Relaxed point defects in Ga4SnSb2Se (I-42m)

Each is one defect in a periodic cell, named by the atoms that it adds and removes. Nearby atoms may have rearranged, and its site needn't be the most stable one. Unless it was free, the lattice is the bulk crystal's, which may come from another functional.

Hf in place of one Ga atom (Ga23HfSb12Se6Sn6, charge +1), loosely relaxed in r2SCAN+rVV10:
48
Lattice="3.0159 -9.0477 -6.0405 3.0159 9.0477 -6.0405 9.0477 -3.0159 6.0405" pbc="T T T"
Sb 6.042 -3.024 -9.074
Ga 4.485 -1.525 -7.594
Ga 7.524 -4.528 -7.517
Ga 10.584 -1.513 -7.522
Hf 7.289 1.25 -7.49
Ga 4.522 4.556 -7.519
Se 6.038 6.006 -6.055
Se 6.048 -6.01 -6.049
Sn 9.047 -3.016 -6.039
Sn 3.018 3.012 -6.042
Se 5.896 -0.16 -5.831
Ga 7.595 -7.462 -4.622
Ga 10.601 -4.525 -4.589
Ga 4.614 -4.443 -4.643
Ga 13.555 -1.459 -4.599
Ga 10.578 1.492 -4.594
Ga 7.537 4.504 -4.591
Ga 4.549 7.491 -4.605
Ga 4.469 1.532 -4.464
Ga 7.595 -1.561 -4.442
Sb 6.12 -9.067 -3.116
Sb 3.028 -5.92 -3.103
Sb 9.076 -6 -3.017
Sb 12.06 -2.965 -3.04
Sb 2.977 -0.002 -2.963
Sb 9.086 0.028 -2.993
Sb 6.042 3.032 -3.001
Sb 9.051 6.007 -3.04
Sb 6.033 -3.027 -2.944
Ga 10.527 -7.573 -1.503
Ga 4.491 -1.517 -1.453
Ga 10.535 -1.528 -1.458
Ga 7.572 1.54 -1.477
Ga 1.505 1.551 -1.452
Ga 10.535 4.505 -1.476
Ga 7.595 -4.509 -1.444
Sn 6.019 -6.077 -0.081
Se 9.051 -9.048 -0.039
Sn 12.024 -6.023 -0.033
Se 9.049 -3.007 0.015
Sn 6.056 -0.004 -0.018
Se 9.058 3.017 -0.001
Sn 12.06 6.03 0
Ga 10.545 -4.486 1.471
Ga 7.557 -1.522 1.479
Ga 10.538 1.525 1.457
Sb 9.038 -6.015 3
Sb 9.051 0.004 3.016

Hf in place of one Ga atom (Ga23HfSb12Se6Sn6, charge -1), relaxed in r2SCAN+rVV10:
48
Lattice="3.0159 -9.0477 -6.0405 3.0159 9.0477 -6.0405 9.0477 -3.0159 6.0405" pbc="T T T"
Sn 5.984 0.003 -11.98
Sb 5.933 -3.108 -9.198
Sb 9.024 -0.008 -9.08
Ga 4.953 -1.114 -7.763
Ga 10.62 -1.457 -7.565
Ga 4.525 4.528 -7.568
Ga 7.43 -4.379 -7.458
Hf 6.895 0.903 -7.461
Sn 3.257 -2.729 -6.287
Sn 8.855 2.797 -6.262
Sn 8.962 -2.828 -6.05
Sn 3.083 2.949 -6.054
Se 6.042 5.984 -6.074
Se 6.012 -6.001 -6.033
Se 6.337 0.391 -5.086
Ga 10.418 -4.512 -4.682
Ga 4.486 -4.43 -4.673
Ga 7.532 4.427 -4.655
Ga 7.504 -7.502 -4.597
Ga 13.442 -1.44 -4.556
Ga 10.486 1.498 -4.644
Ga 4.548 7.433 -4.573
Ga 7.657 -1.515 -4.221
Ga 4.421 1.707 -4.195
Sb 3.028 -5.998 -3.076
Sb 11.992 -3.126 -3.125
Sb 9.025 5.964 -3.059
Sb 9.006 -6.004 -3.03
Sb 6.011 -3.092 -2.945
Sb 2.923 -0.015 -2.922
Sb 9.231 0.013 -2.832
Sb 6.044 3.2 -2.825
Ga 10.655 -7.406 -1.523
Ga 4.505 -1.541 -1.47
Ga 7.577 1.533 -1.471
Ga 10.595 4.505 -1.506
Ga 7.502 -4.598 -1.372
Ga 10.663 -1.671 -1.411
Ga 1.451 1.533 -1.414
Se 9.077 -8.963 -0.091
Se 9.038 -3.035 0.021
Sn 6.019 0.007 -0.011
Se 9.029 3.025 -0.035
Ga 10.488 1.443 1.334
Ga 10.62 -4.521 1.377
Ga 7.518 -1.542 1.48
Sb 9.05 -6.031 2.924
Sb 9.025 0 2.999

Hf in place of one Ga atom (Ga23HfSb12Se6Sn6, charge -3), loosely relaxed in r2SCAN+rVV10:
48
Lattice="3.0159 -9.0477 -6.0405 3.0159 9.0477 -6.0405 9.0477 -3.0159 6.0405" pbc="T T T"
Sb 6.055 -3.055 -9.193
Sb 8.826 0.23 -8.925
Sb 5.984 3.085 -8.931
Ga 4.437 -1.712 -7.698
Ga 10.519 -1.447 -7.717
Ga 4.43 4.711 -7.57
Ga 7.478 -4.422 -7.454
Hf 6.993 1.373 -6.888
Sn 9.11 -2.952 -6.057
Se 6.043 -5.976 -5.993
Se 12.083 -0.075 -6.036
Sn 3.05 3.087 -6.016
Se 5.883 -0.639 -5.817
Ga 6.726 3.648 -5.491
Ga 4.909 1.767 -4.694
Ga 10.57 -4.532 -4.598
Ga 13.667 -1.44 -4.564
Ga 4.632 7.586 -4.584
Ga 7.481 -7.505 -4.476
Ga 4.546 -4.511 -4.477
Ga 10.781 1.45 -4.461
Ga 7.716 -1.626 -4.347
Sb 8.781 5.887 -3.282
Sb 12.09 -2.999 -3.055
Sb 3.211 0.235 -3.131
Sb 9.042 -5.973 -2.956
Sb 9.135 0.071 -2.908
Sb 6.205 3.322 -2.868
Sb 6.065 -3.031 -2.845
Ga 10.415 4.767 -1.562
Ga 4.492 -1.391 -1.488
Ga 1.587 1.561 -1.512
Ga 10.476 -7.578 -1.42
Ga 10.623 -1.512 -1.428
Ga 7.55 1.609 -1.42
Ga 7.601 -4.481 -1.29
Sn 6.281 -6.333 -0.069
Se 3.021 -2.955 -0.082
Sn 12.021 -6.073 0.034
Sn 0.06 0.024 -0.028
Se 9.085 3.105 0.003
Se 9.106 -2.932 0.071
Sn 6.042 0.055 0.073
Ga 10.467 1.511 1.396
Ga 10.667 -4.376 1.503
Ga 7.484 -1.538 1.597
Sb 9.04 -5.8 3.025
Sb 9.024 0.039 3.055

Hf in place of one Ga atom (Ga23HfSb12Se6Sn6, charge -2, atomic moments summing to 0.5 μB), loosely relaxed in r2SCAN+rVV10:
48
Lattice="3.0159 -9.0477 -6.0405 3.0159 9.0477 -6.0405 9.0477 -3.0159 6.0405" pbc="T T T"
Sn 5.985 0.011 -11.969
Sb 5.909 -3.12 -9.22
Sb 8.91 0.054 -9.041
Ga 4.924 -1.16 -7.733
Ga 10.568 -1.403 -7.6
Ga 4.537 4.568 -7.612
Ga 7.398 -4.356 -7.472
Hf 6.788 0.902 -7.331
Sn 3.235 -2.755 -6.275
Sn 8.876 2.779 -6.247
Se 6.015 -5.999 -6.057
Sn 8.987 -2.855 -6.076
Sn 3.138 2.937 -6.098
Se 6.386 0.388 -4.927
Ga 10.455 -4.54 -4.733
Ga 4.489 -4.448 -4.681
Ga 7.54 4.436 -4.654
Ga 7.462 -7.546 -4.566
Ga 10.528 1.506 -4.632
Ga 4.546 7.435 -4.57
Ga 13.451 -1.43 -4.527
Ga 7.73 -1.577 -4.215
Ga 4.437 1.722 -4.214
Sb 3.053 -5.997 -3.055
Sb 9.018 -6.016 -3.065
Sb 11.983 -3.125 -3.134
Sb 9.005 5.99 -3.059
Sb 6.023 -3.096 -2.957
Sb 2.945 -0.005 -2.937
Sb 9.255 0.005 -2.83
Sb 6.033 3.227 -2.823
Ga 10.643 -7.422 -1.54
Ga 4.529 -1.525 -1.478
Ga 7.554 1.526 -1.499
Ga 10.561 4.555 -1.489
Ga 7.511 -4.613 -1.401
Ga 10.67 -1.673 -1.415
Ga 1.453 1.519 -1.42
Se 9.095 -8.958 -0.104
Se 3.024 -3.042 -0.052
Se 9.033 -3.029 0.009
Sn 6.024 0.01 0.002
Se 9.031 3.009 -0.049
Ga 10.505 1.387 1.291
Ga 10.616 -4.507 1.386
Ga 7.525 -1.545 1.477
Sb 9.034 -5.981 2.94
Sb 9.042 -0.016 2.991

Hf in place of one Ga atom (Ga23HfSb12Se6Sn6, atomic moments summing to 0.6 μB), loosely relaxed in r2SCAN+rVV10:
48
Lattice="3.0159 -9.0477 -6.0405 3.0159 9.0477 -6.0405 9.0477 -3.0159 6.0405" pbc="T T T"
Sn 6.032 0.017 -12.015
Sb 6.084 -2.981 -9.06
Ga 4.484 -1.536 -7.561
Ga 10.608 -1.502 -7.578
Hf 7.096 1.039 -7.592
Ga 4.514 4.582 -7.557
Ga 7.544 -4.511 -7.495
Sn 8.882 2.812 -6.226
Se 6.052 -6.001 -6.052
Sn 9.074 -2.974 -6.046
Sn 3.034 3.034 -6.04
Se 5.833 -0.205 -5.719
Ga 10.528 1.5 -4.659
Ga 7.562 4.471 -4.661
Ga 7.627 -7.443 -4.644
Ga 10.621 -4.482 -4.574
Ga 4.608 -4.435 -4.638
Ga 4.626 7.544 -4.588
Ga 13.588 -1.402 -4.549
Ga 7.606 -1.561 -4.42
Ga 4.463 1.559 -4.431
Sb 6.166 -9.012 -3.109
Sb 3.059 -5.896 -3.063
Sb 9.087 -5.977 -3.025
Sb 12.094 -2.944 -3.006
Sb 2.96 0.006 -2.955
Sb 9.116 0.019 -2.982
Sb 6.064 3.056 -2.99
Sb 6.057 -3.048 -2.939
Ga 10.516 -7.576 -1.518
Ga 4.501 -1.521 -1.478
Ga 7.592 1.538 -1.484
Ga 10.563 4.533 -1.462
Ga 7.522 -4.605 -1.407
Ga 10.536 -1.539 -1.415
Ga 1.489 1.548 -1.436
Se 9.039 -9.042 -0.058
Sn 12.004 -6.034 -0.03
Se 3.037 -3.042 -0.034
Se 9.032 -3.031 0.017
Sn 6.066 -0.004 -0.037
Se 9.069 3.037 0.008
Ga 10.532 -4.486 1.477
Ga 7.568 -1.518 1.472
Ga 10.571 1.562 1.469
Sb 8.994 -6.013 2.972
Sb 6.051 -3.066 2.973
Sb 9.067 0.018 3.009

Hf in place of one Ga atom (Ga23HfSb12Se6Sn6, charge +1), loosely relaxed in HSE06:
48
Lattice="3.0159 -9.0477 -6.0405 3.0159 9.0477 -6.0405 9.0477 -3.0159 6.0405" pbc="T T T"
Sb 6.049 -3.023 -9.068
Ga 4.489 -1.516 -7.606
Ga 7.522 -4.532 -7.515
Ga 10.584 -1.506 -7.528
Hf 7.296 1.252 -7.501
Ga 4.528 4.558 -7.525
Se 6.041 -6.019 -6.042
Sn 9.049 -3.013 -6.047
Se 6.036 6.01 -6.041
Se 5.912 -0.138 -5.847
Ga 7.596 -7.466 -4.611
Ga 4.604 -4.455 -4.631
Ga 10.593 -4.523 -4.583
Ga 13.557 -1.471 -4.588
Ga 10.566 1.492 -4.586
Ga 7.539 4.495 -4.587
Ga 4.544 7.502 -4.596
Ga 4.474 1.543 -4.464
Ga 7.602 -1.554 -4.449
Sb 6.103 -9.055 -3.104
Sb 3.032 -5.943 -3.091
Sb 9.077 -6.004 -3.012
Sb 6.031 -3.019 -2.961
Sb 12.051 -2.969 -3.041
Sb 2.989 -0.003 -2.973
Sb 9.084 0.025 -2.987
Sb 6.041 3.033 -2.997
Sb 9.048 6.004 -3.04
Ga 10.525 -7.575 -1.497
Ga 7.585 -4.506 -1.458
Ga 4.49 -1.519 -1.456
Ga 10.531 -1.531 -1.46
Ga 1.506 1.549 -1.471
Ga 7.575 1.544 -1.481
Ga 10.534 4.502 -1.484
Sn 6.015 -6.083 -0.093
Se 9.049 -9.052 -0.021
Sn 12.035 -6.02 -0.038
Se 9.047 -3.015 0.022
Sn 6.056 0.001 -0.023
Sn 12.067 -0.004 -0.009
Se 9.061 3.018 0.009
Ga 10.552 -4.495 1.479
Ga 7.553 -1.518 1.483
Ga 10.552 1.525 1.462
Sb 9.033 -6.021 3
Sb 9.049 0.013 3.01
Sn 9.046 -3.016 6.032

Hf in place of one Ga atom (Ga23HfSb12Se6Sn6, atomic moments summing to 0.6 μB), relaxed in HSE06:
48
Lattice="3.0159 -9.0477 -6.0405 3.0159 9.0477 -6.0405 9.0477 -3.0159 6.0405" pbc="T T T"
Sn 6.027 0.007 -12.038
Sb 6.053 -3.009 -9.075
Ga 4.462 -1.55 -7.601
Ga 10.592 -1.486 -7.579
Ga 4.55 4.574 -7.564
Ga 7.53 -4.516 -7.517
Hf 7.228 1.184 -7.48
Se 6.048 -6.016 -6.052
Sn 9.068 -2.991 -6.06
Sn 3.042 3.04 -6.056
Se 5.838 -0.194 -5.791
Ga 7.592 -7.472 -4.609
Ga 4.591 -4.477 -4.616
Ga 10.592 -4.515 -4.583
Ga 13.569 -1.43 -4.563
Ga 10.548 1.508 -4.616
Ga 7.556 4.495 -4.615
Ga 4.588 7.525 -4.581
Ga 7.592 -1.564 -4.449
Ga 4.46 1.547 -4.447
Sb 6.103 -9.028 -3.096
Sb 3.048 -5.952 -3.066
Sb 9.075 -5.998 -3.022
Sb 6.043 -3.043 -2.961
Sb 12.063 -2.972 -3.038
Sb 2.973 -0.005 -2.961
Sb 9.088 0.022 -3
Sb 6.053 3.043 -2.999
Ga 10.514 -7.576 -1.5
Ga 4.509 -1.522 -1.471
Ga 10.556 -1.514 -1.461
Ga 1.492 1.535 -1.454
Ga 7.58 1.537 -1.484
Ga 10.558 4.526 -1.478
Ga 7.58 -4.525 -1.439
Sn 5.981 -6.107 -0.128
Se 9.033 -9.049 -0.042
Sn 12.019 -6.042 -0.021
Se 3.04 -3.034 -0.019
Se 9.069 -2.995 0.012
Sn 6.061 -0.002 -0.018
Se 9.067 3.028 0
Ga 10.537 -4.496 1.482
Ga 7.566 -1.522 1.484
Ga 10.556 1.532 1.467
Sb 9.017 -6.018 2.998
Sb 6.043 -3.05 2.997
Sb 9.056 0.012 3.019

Hf in place of one Ga atom (Ga23HfSb12Se6Sn6, charge -1), loosely relaxed in HSE06:
48
Lattice="3.0159 -9.0477 -6.0405 3.0159 9.0477 -6.0405 9.0477 -3.0159 6.0405" pbc="T T T"
Sn 5.991 0.004 -11.991
Sb 5.933 -3.113 -9.202
Sb 9.01 -0.017 -9.071
Ga 4.962 -1.113 -7.781
Ga 10.609 -1.461 -7.558
Ga 4.514 4.537 -7.576
Ga 7.426 -4.38 -7.477
Hf 6.887 0.939 -7.46
Sn 3.261 -2.724 -6.298
Sn 8.864 2.804 -6.261
Sn 8.962 -2.852 -6.05
Sn 3.093 2.942 -6.053
Se 6.031 5.985 -6.072
Se 6.016 -6 -6.031
Se 6.36 0.392 -5.097
Ga 10.438 -4.517 -4.672
Ga 4.498 -4.418 -4.677
Ga 7.498 -7.518 -4.581
Ga 13.437 -1.453 -4.554
Ga 10.488 1.496 -4.635
Ga 7.531 4.428 -4.639
Ga 4.54 7.433 -4.57
Ga 7.663 -1.53 -4.221
Ga 4.438 1.692 -4.204
Sb 3.015 -5.982 -3.095
Sb 11.984 -3.114 -3.115
Sb 9.026 5.97 -3.061
Sb 9.011 -6.012 -3.039
Sb 6.006 -3.081 -2.94
Sb 2.933 -0.016 -2.928
Sb 9.213 0.012 -2.835
Sb 6.042 3.183 -2.83
Ga 10.652 -7.407 -1.527
Ga 4.495 -1.534 -1.464
Ga 7.571 1.539 -1.462
Ga 10.58 4.52 -1.506
Ga 7.508 -4.589 -1.393
Ga 10.648 -1.654 -1.416
Ga 1.457 1.533 -1.422
Se 9.083 -8.966 -0.086
Se 9.036 -3.035 0.027
Sn 6.02 0.001 -0.009
Se 9.037 3.019 -0.022
Ga 10.497 1.424 1.348
Ga 10.624 -4.524 1.389
Ga 7.523 -1.533 1.487
Sb 9.036 -6.024 2.924
Sb 9.03 -0.008 3.006

Hf in place of one Ga atom (Ga23HfSb12Se6Sn6, charge -2, atomic moments summing to 0.5 μB), relaxed in HSE06:
48
Lattice="3.0159 -9.0477 -6.0405 3.0159 9.0477 -6.0405 9.0477 -3.0159 6.0405" pbc="T T T"
Sb 5.923 -3.101 -9.21
Sb 8.902 0.077 -9.041
Ga 4.915 -1.151 -7.735
Ga 10.551 -1.399 -7.615
Ga 4.55 4.546 -7.625
Ga 7.403 -4.365 -7.48
Hf 6.798 0.895 -7.319
Sn 3.24 -2.76 -6.281
Sn 8.864 2.769 -6.259
Se 6.014 -6.004 -6.054
Sn 8.984 -2.861 -6.078
Sn 3.131 2.942 -6.096
Sn 15.028 -3.007 -5.943
Se 6.396 0.387 -4.923
Ga 4.48 -4.457 -4.671
Ga 10.461 -4.531 -4.719
Ga 7.551 4.428 -4.65
Ga 7.472 -7.547 -4.56
Ga 10.518 1.517 -4.624
Ga 4.547 7.454 -4.566
Ga 13.458 -1.426 -4.535
Ga 7.728 -1.578 -4.208
Ga 4.444 1.714 -4.221
Sb 3.076 -6.028 -3.052
Sb 9.018 -6.009 -3.062
Sb 11.989 -3.114 -3.136
Sb 9.002 5.995 -3.064
Sb 6.017 -3.101 -2.958
Sb 2.944 -0.002 -2.939
Sb 9.246 0.013 -2.826
Sb 6.035 3.219 -2.833
Ga 10.634 -7.418 -1.532
Ga 4.516 -1.535 -1.484
Ga 7.55 1.531 -1.493
Ga 10.558 4.553 -1.508
Ga 7.497 -4.618 -1.404
Ga 10.668 -1.664 -1.423
Ga 1.449 1.524 -1.43
Se 9.079 -8.964 -0.096
Se 3.019 -3.048 -0.043
Se 9.037 -3.038 0.01
Sn 6.018 0.003 -0.005
Se 9.034 3.009 -0.044
Ga 10.524 1.406 1.315
Ga 10.626 -4.517 1.39
Ga 7.531 -1.538 1.48
Sb 9.042 -5.988 2.944
Sb 9.041 -0.002 2.991

Hf in place of one Ga atom (Ga23HfSb12Se6Sn6, charge -3), relaxed in HSE06:
48
Lattice="3.0159 -9.0477 -6.0405 3.0159 9.0477 -6.0405 9.0477 -3.0159 6.0405" pbc="T T T"
Sb 6.065 -3.069 -9.188
Sb 8.811 0.236 -8.883
Sb 5.994 3.092 -8.948
Ga 4.467 -1.705 -7.701
Ga 10.513 -1.451 -7.716
Ga 4.457 4.703 -7.561
Ga 7.486 -4.416 -7.425
Hf 6.963 1.453 -6.854
Se 6.028 -5.984 -5.987
Sn 9.142 -2.969 -6.035
Se 12.07 -0.071 -6.025
Sn 3.048 3.096 -6.017
Se 5.987 -0.701 -5.906
Ga 6.795 3.741 -5.407
Ga 4.937 1.776 -4.76
Ga 10.599 -4.553 -4.579
Ga 13.657 -1.436 -4.561
Ga 4.537 -4.496 -4.483
Ga 10.751 1.454 -4.466
Ga 4.626 7.615 -4.548
Ga 7.464 -7.522 -4.449
Ga 7.715 -1.665 -4.338
Sb 8.777 5.881 -3.264
Sb 3.225 0.22 -3.186
Sb 9.049 -5.99 -2.959
Sb 12.099 -2.994 -3.044
Sb 9.106 0.065 -2.929
Sb 6.101 3.246 -2.859
Sb 6.044 -3.034 -2.847
Ga 10.444 4.758 -1.579
Ga 4.474 -1.38 -1.5
Ga 1.604 1.527 -1.544
Ga 10.481 -7.588 -1.414
Ga 10.618 -1.493 -1.441
Ga 7.537 1.605 -1.43
Ga 7.617 -4.471 -1.322
Sn 6.288 -6.306 -0.089
Se 2.987 -2.901 -0.087
Sn 12.021 -6.053 0.018
Sn 0.059 0.027 -0.021
Se 9.093 3.091 0
Se 9.096 -2.925 0.062
Sn 6.027 0.056 0.074
Ga 10.47 1.507 1.42
Ga 10.643 -4.384 1.507
Ga 7.457 -1.532 1.613
Sb 9.04 -5.825 3.024
Sb 9.023 0.023 3.059

One Ga vacancy (Ga31Sb16Se8Sn8), relaxed in r2SCAN+rVV10:
63
Lattice="-12.0635 0 0 0 -12.0635 0 18.0953 18.0953 12.081" pbc="T T T"
Se -2.942 -9.079 0.018
Se -9.043 -9.043 0.017
Sn -0.016 -6.032 0.021
Se -3.007 -3.007 0.005
Se -9.079 -2.942 0.018
Sn -6.032 -0.016 0.021
Sn 0.023 0.023 0.016
Ga -4.44 -7.538 1.417
Ga -7.538 -4.44 1.417
Ga 1.484 -7.574 1.53
Ga -1.492 -4.461 1.505
Ga -4.461 -1.492 1.505
Ga -7.574 1.484 1.53
Ga 1.558 -1.342 1.64
Ga -1.342 1.558 1.64
Sb 3.025 -5.965 2.948
Sb -5.965 3.025 2.948
Sb -2.982 -6.03 3.016
Sb -6.03 -2.982 3.016
Sb 0.017 -2.957 3.072
Sb -2.957 0.017 3.072
Sb 2.938 0.331 3.306
Sb 0.331 2.938 3.306
Ga 4.534 4.534 4.425
Ga 4.495 -1.43 4.52
Ga -1.43 4.495 4.52
Ga -4.561 -4.561 4.565
Ga 1.521 -4.521 4.566
Ga -4.521 1.521 4.566
Ga -1.444 -1.444 4.678
Sn 2.86 2.86 5.662
Sn 3.011 -2.972 6.049
Se 6.047 -0.014 6.018
Sn -2.972 3.011 6.049
Se -0.014 6.047 6.018
Se 5.988 5.988 6.008
Sn 9.034 9.034 6.048
Se 0.029 0.029 6.075
Ga 4.423 1.431 7.363
Ga 1.431 4.423 7.363
Ga 10.574 1.396 7.497
Ga 7.508 4.511 7.494
Ga 4.511 7.508 7.494
Ga 10.568 7.509 7.537
Ga 1.396 10.574 7.497
Ga 7.509 10.568 7.537
Sb 5.936 2.99 8.974
Sb 12.035 2.986 9.027
Sb 2.99 5.936 8.974
Sb 2.986 12.035 9.027
Sb 9.024 6.014 9.058
Sb 6.014 9.024 9.058
Sb 12.059 9.024 9.09
Sb 9.024 12.059 9.09
Ga 4.509 4.509 10.6
Ga 10.54 4.502 10.605
Ga 13.601 7.508 10.602
Ga 7.578 7.578 10.615
Ga 4.502 10.54 10.605
Ga 10.531 10.531 10.625
Ga 7.508 13.601 10.602
Ga 13.598 13.598 10.574
Sn 12.078 12.078 12.063

Be in place of one Ga atom (BeGa63Sb32Se16Sn16, charge -1), relaxed in r2SCAN+rVV10:
128
Lattice="12.0635 12.0635 0 -12.0635 12.0635 0 0 12.0635 12.081" pbc="T T T"
Se -3.01 3.03 0.001
Sn 0.011 6.009 0.02
Se -9.05 9.07 0.008
Se 9.051 9.062 -0.001
Sn -6.051 12.071 0.02
Se -9.048 15.089 0.018
Sn -6.031 18.09 0.002
Sn 0.005 24.122 0.033
Ga 1.487 4.462 1.529
Ga 4.496 7.55 1.475
Ga -1.526 7.556 1.464
Ga -4.51 10.545 1.474
Ga 1.522 10.545 1.471
Ga 7.56 10.547 1.483
Ga -7.602 13.553 1.526
Ga -1.522 13.59 1.461
Ga 4.508 13.593 1.463
Ga 10.576 13.63 1.51
Ga -4.512 16.565 1.484
Ga 1.529 16.577 1.474
Ga 7.561 16.578 1.474
Ga -1.517 19.626 1.473
Ga 4.511 19.631 1.466
Ga 1.573 22.653 1.53
Sb -3.001 6.024 3.02
Sb -0.001 9.047 3.012
Sb 6.028 9.045 3.014
Sb -6.043 9.063 3.021
Sb -3.011 12.069 3.014
Sb 3.021 12.064 3.014
Sb -6.047 15.08 3.022
Sb -0.001 15.082 3.013
Sb 6.034 15.078 3.014
Sb -9.047 18.078 3.022
Sb -3.011 18.095 3.016
Sb 3.022 18.101 3.018
Sb 0.004 21.125 3.011
Sb -3 24.13 3.014
Sb 0.091 27.033 3.127
Sb 2.909 24.239 3.153
Ga 10.615 16.575 4.532
Ga 4.513 22.684 4.539
Ga 1.492 7.518 4.556
Ga -1.488 10.577 4.561
Ga 4.543 10.574 4.568
Ga -4.547 13.56 4.557
Ga 1.494 13.56 4.558
Ga 7.534 13.555 4.56
Ga -7.569 16.56 4.605
Ga -1.488 16.608 4.568
Ga 4.546 16.608 4.564
Ga -4.541 19.586 4.565
Ga 1.492 19.601 4.559
Ga 7.526 19.592 4.554
Ga -1.466 22.66 4.58
Be 1.36 25.512 4.589
Sn 2.876 26.987 5.863
Se 0.006 6.036 6.036
Sn -3.011 9.044 6.036
Se -6.033 12.08 6.04
Se 0.002 12.078 6.041
Se 6.033 12.078 6.042
Sn -3.016 15.075 6.035
Sn 3.02 15.078 6.039
Sn 9.061 15.084 6.027
Se -6.041 18.097 6.04
Se 0.005 18.109 6.042
Se 6.035 18.109 6.041
Sn -9.048 21.103 6.036
Sn -3.006 21.115 6.035
Sn 3.03 21.117 6.027
Se 0.065 24.192 5.972
Ga 1.55 28.62 7.439
Ga 1.495 10.574 7.514
Ga -1.492 13.562 7.521
Ga 4.54 13.558 7.524
Ga -4.544 16.607 7.51
Ga 1.492 16.605 7.516
Ga 7.527 16.6 7.508
Ga -7.521 19.587 7.52
Ga -1.489 19.595 7.52
Ga 4.537 19.594 7.517
Ga 10.581 19.584 7.509
Ga -4.535 22.639 7.514
Ga 7.521 22.643 7.502
Ga 1.495 22.663 7.482
Ga -1.46 25.618 7.484
Ga 4.494 25.674 7.45
Sb -6.044 15.075 9.038
Sb -9.055 18.08 9.036
Sb 0.015 21.121 9.048
Sb -3.004 24.139 9.045
Sb 3.028 24.14 9.038
Sb 0.019 27.153 9.034
Sb -3.015 12.06 9.06
Sb 3.011 12.066 9.067
Sb 0.006 15.077 9.068
Sb -3.014 18.095 9.056
Sb 3.016 18.096 9.062
Sb 9.049 18.095 9.054
Sb -12.059 21.11 9.061
Sb -6.026 21.112 9.06
Sb 6.039 21.114 9.058
Sb -6.027 27.144 9.064
Ga 1.526 13.59 10.631
Ga -1.522 16.578 10.606
Ga 4.502 16.567 10.613
Ga -4.503 19.621 10.607
Ga 1.52 19.619 10.615
Ga 7.56 19.621 10.608
Ga -7.551 22.605 10.607
Ga -1.521 22.607 10.59
Ga 4.505 22.616 10.591
Ga 10.555 22.616 10.613
Ga -4.508 25.645 10.613
Ga 1.528 25.655 10.588
Ga 7.555 25.662 10.598
Ga -1.512 28.63 10.588
Ga 4.512 28.643 10.589
Ga 1.536 31.682 10.601
Sn -6.032 18.092 12.079
Se -3.014 21.128 12.075
Se 3.019 21.128 12.078
Sn 0.005 24.128 12.066
Sn 6.036 24.124 12.075
Se -3.012 27.158 12.076
Se 3.018 27.158 12.072
Sn 0.002 30.155 12.073
